Relaxed structures from a DFT study of these cases:
- bulk wurtzite Ga0.67Sc0.33N; ordered alloy with zigzag chains of the rarer cation, stress-free
- bulk fcc Al; stress-free
- a shorted capacitor of wurtzite Ga0.67Sc0.33N (0001) between Al(111) electrodes; 8 cation planes thick, ordered alloy with zigzag chains of the rarer cation, fcc Al strained to fit the film, single domain

They can include metastable forms, forms that only their symmetry keeps from distorting, and reference structures, such as a clean host or a free molecule. Many lattices were held, and may come from another functional. Learned potentials proposed many of the starting structures, and made any amorphous part.

The film's bulk crystal (Ga2ScN3), relaxed in r2SCAN+rVV10 with the lattice free:
{"group": "Cmc2_1", "cell": {"a": 9.916, "b": 5.725, "c": 5.174}, "sites": [["Ga", "8b", 0.17, 0.1661, 0.4979], ["N", "4a", 0, 0.3186, 0.5978], ["N", "8b", 0.1769, 0.1543, 0.1215], ["Sc", "4a", 0, 0.324, 0.0085]]}

A periodic stack of film and electrode (20 Al, 16 Ga, 24 N and 8 Sc atoms), relaxed in r2SCAN+rVV10 with its third lattice vector free:
68
Lattice="5.7246 0 0 -2.8623 4.9581 0 1.8773 -0.2621 32.8524" pbc="T T T"
Ga 0 2.943 0.071
N 2.961 1.656 1.825
N 2.763 4.838 1.793
N 0.098 3.072 1.991
Sc -0.918 4.857 2.351
Ga 4.799 1.505 2.515
Ga 1.953 3.191 2.505
N 1.892 3.099 4.45
N 4.736 1.597 4.458
N -0.854 4.839 4.501
Ga 0.029 3.162 5.045
Ga 2.891 1.546 5.074
Sc 2.86 4.831 5.086
N 2.962 1.621 7.025
N 0.102 3.088 7.006
N 2.828 4.834 7.194
Ga 4.801 1.571 7.671
Ga 1.934 3.143 7.673
Sc -0.853 4.831 7.66
N 4.728 1.638 9.616
N 1.864 3.079 9.617
N -0.836 4.836 9.77
Sc 2.833 4.837 10.212
Ga 2.898 1.57 10.274
Ga 0.037 3.146 10.276
N 2.969 1.638 12.214
N 0.107 3.077 12.216
N 2.804 4.836 12.333
Sc -0.868 4.836 12.791
Ga 4.799 1.564 12.865
Ga 1.938 3.15 12.867
N 4.731 1.634 14.808
N 1.87 3.076 14.814
N -0.83 4.834 14.904
Sc 5.711 -0.121 15.382
Ga 2.897 1.552 15.458
Ga 0.032 3.155 15.454
N 2.953 1.607 17.409
N 0.089 3.098 17.406
N 5.674 -0.109 17.488
Sc 1.968 -0.129 18.065
Ga 4.797 1.551 18.096
Ga 1.945 3.171 18.077
Al 4.733 2.746 20.641
Al 1.897 2.789 20.645
Al 3.346 0.261 20.759
Al 6.232 0.302 20.78
Al 0.464 2 22.916
Al 3.319 1.982 22.902
Al 1.9 4.418 22.954
Al -0.962 4.454 23.026
Al 4.739 1.149 25.12
Al 1.883 1.168 25.196
Al 0.48 3.585 25.231
Al 3.302 3.595 25.19
Al 6.126 0.349 27.334
Al 3.316 0.333 27.363
Al 4.709 2.744 27.434
Al 1.922 2.822 27.838
Al 4.57 4.406 29.577
Al 5.83 1.76 29.75
N 1.756 2.676 29.76
N 6.05 0.162 30.664
Al 3.186 1.89 30.727
N 2.973 0.067 30.794
Al 1.675 4.155 30.896
Sc 7.328 -0.219 32.421
Ga 5.168 1.916 32.82
